Relaxed surfaces of NaTlNiF6 (P-31c)

Miller indices refer to the conventional cell with roughly a = 5.6 Å, c = 9.6 Å. A slab's termination, or an adsorbate's site, needn't be the most stable one. Unless it was free, the lattice is the bulk crystal's, which may come from another functional.

A (0001) slab (48 F, 8 Na, 8 Ni and 8 Tl atoms, net moment 16 μB), relaxed in r2SCAN:
72
Lattice="5.5366 0 0 0 9.5897 0 0 0 33.4217" pbc="T T F"
Na 0.067 0.047 7.875
F 1.774 6.788 8.491
F 4.832 4.628 8.632
F 4.446 7.941 8.569
F 2.1 9.576 8.61
F 4.589 1.765 8.708
F 1.621 2.926 8.654
Ni 0.009 3.185 9.75
Tl 0.018 6.348 9.661
Ni 2.769 8.012 9.664
Tl 2.766 1.65 9.933
F 3.638 6.552 10.717
F 1.057 7.982 10.73
F 0.877 4.659 10.796
F 3.612 9.447 10.819
F 0.802 1.7 10.883
F 3.889 3.231 10.895
Na 2.777 4.882 12.047
Na 0.003 9.509 12.099
F 1.961 0.103 13.328
F 4.455 1.596 13.294
F 1.923 3.036 13.267
F 4.729 4.939 13.291
F 1.678 6.466 13.326
F 4.638 7.825 13.347
Tl 0.01 3.195 14.306
Ni 2.776 1.598 14.378
Ni 5.532 6.391 14.404
Tl 2.761 7.991 14.455
F 1.083 1.66 15.437
F 3.669 3.044 15.422
F 0.822 4.893 15.435
F 3.576 0.137 15.488
F 3.847 6.402 15.486
F 0.851 7.838 15.499
Na 0.004 0.053 16.723
Na 2.764 4.742 16.699
F 4.729 4.658 17.934
F 1.918 6.547 17.923
F 4.458 7.983 17.935
F 4.636 1.751 17.999
F 1.686 3.135 17.985
F 1.946 9.492 17.987
Ni 5.529 3.196 19.044
Tl 0.008 6.393 18.967
Ni 2.773 7.994 19.017
Tl 2.758 1.6 19.116
F 3.85 3.199 20.127
F 0.807 4.692 20.094
F 3.667 6.559 20.075
F 1.091 7.919 20.096
F 3.576 9.445 20.131
F 0.845 1.759 20.155
Na 2.766 4.876 21.322
Na 5.528 9.503 21.375
F 4.416 1.564 22.527
F 1.966 3.095 22.538
F 1.891 0.136 22.625
F 4.693 4.938 22.603
F 1.712 6.403 22.691
F 4.667 7.832 22.704
Tl 0.002 3.145 23.489
Ni 2.759 1.61 23.672
Ni 5.536 6.372 23.757
Tl 2.75 8.037 23.761
F 3.716 3.03 24.714
F 3.473 0.167 24.789
F 1.148 1.868 24.767
F 0.668 4.809 24.811
F 3.859 6.443 24.852
F 0.995 7.596 24.931
Na 2.701 4.748 25.547

A (0001) slab (24 F, 4 Na, 4 Ni and 4 Tl atoms, net moment 8.5 μB), relaxed in r2SCAN with the first 18 atoms held:
36
Lattice="5.5366 0 0 -2.7683 4.7949 0 0 0 32.1726" pbc="T T F"
Na 0 0 12.06
F 1.955 0.121 13.31
F 4.454 1.633 13.31
F 1.895 3.041 13.31
Ni 2.768 1.598 14.386
Tl 0 3.197 14.386
F 3.581 0.121 15.462
F 1.082 1.633 15.462
F 3.641 3.041 15.462
Na 0 0 16.711
F -0.873 1.754 17.96
F 1.686 3.162 17.96
F -0.813 4.674 17.96
Tl 2.768 1.598 19.036
Ni 0 3.197 19.036
F 0.873 1.754 20.112
F -1.686 3.162 20.112
F 0.813 4.674 20.112
Na 0 0 8.475
F -1.07 1.91 8.486
F 1.65 2.913 8.486
F -0.58 4.767 8.486
Ni 0 3.197 9.523
Tl 2.768 1.598 9.96
F 0.614 1.618 10.603
F -1.674 3.454 10.603
F 1.06 4.517 10.603
Na 0 0 21.46
F 2.007 0.12 22.592
F 4.429 1.678 22.592
F 1.869 2.997 22.592
Ni 2.768 1.598 23.657
Tl 0 3.197 23.805
F 3.548 0.182 24.709
F 1.152 1.631 24.709
F 3.605 2.982 24.709

A (10-12) slab (48 F, 8 Na, 8 Ni and 8 Tl atoms, net moment 16 μB), relaxed in r2SCAN:
72
Lattice="5.5366 0 0 0 13.3592 0 0 0 27.4442" pbc="T T F"
F 4.346 2.814 7.515
F 1.716 9.508 7.572
F 0.795 12.386 7.756
F 3.638 5.456 8.04
F 1.866 2.032 8.336
Ni 2.827 3.804 8.292
F 4.484 8.707 8.341
Tl 0.041 10.585 8.389
Na 5.451 6.506 8.649
Na 2.683 13.289 8.707
F 1.067 4.504 8.888
F 3.55 11.108 8.932
Ni 2.759 9.247 9.222
Tl 5.527 2.631 9.284
F 1.927 7.448 9.477
F 4.703 0.591 9.66
F 3.615 3.381 10.065
F 1.148 9.996 10.169
F 1.663 12.832 10.685
F 4.717 6.047 10.809
F 3.666 8.867 10.964
F 0.809 2.063 11.221
Ni 5.519 0.251 11.446
Tl 2.789 6.877 11.381
F 4.661 11.795 11.63
F 1.698 5.028 11.82
Na 2.765 2.989 12.137
Na 5.528 9.627 12.135
F 3.835 0.933 12.28
F 0.938 7.545 12.341
Tl 2.76 12.408 12.533
Ni 0.019 5.793 12.599
F 4.725 3.996 12.928
F 1.966 10.446 13.023
F 0.877 13.302 13.206
F 3.856 6.599 13.283
F 1.891 2.682 14.239
F 4.449 9.385 14.162
F 0.803 5.538 14.422
F 3.58 11.988 14.516
Ni 2.75 10.191 14.845
Tl 0.008 3.576 14.912
F 1.831 8.439 15.103
F 4.47 1.692 15.165
Na 2.777 6.357 15.309
Na 0.003 12.996 15.307
F 1.07 10.956 15.625
F 3.644 4.189 15.814
Ni 2.786 2.374 15.998
Tl 5.516 9.108 16.063
F 1.959 0.562 16.223
F 4.639 7.117 16.48
F 3.588 9.937 16.635
F 1.105 3.152 16.759
F 1.62 5.988 17.275
F 4.69 12.604 17.379
F 3.601 2.034 17.784
F 0.841 8.536 17.967
Ni 0.01 6.737 18.222
Tl 2.778 13.354 18.16
F 4.755 4.877 18.512
F 1.701 11.48 18.556
Na 0.085 2.695 18.738
Na 2.854 9.478 18.795
F 0.902 0.593 19.108
Tl 2.727 5.399 19.055
F 3.821 7.277 19.103
Ni 5.478 12.181 19.152
F 4.667 10.529 19.404
F 1.973 3.598 19.688
F 1.052 6.476 19.872
F 3.959 13.171 19.93
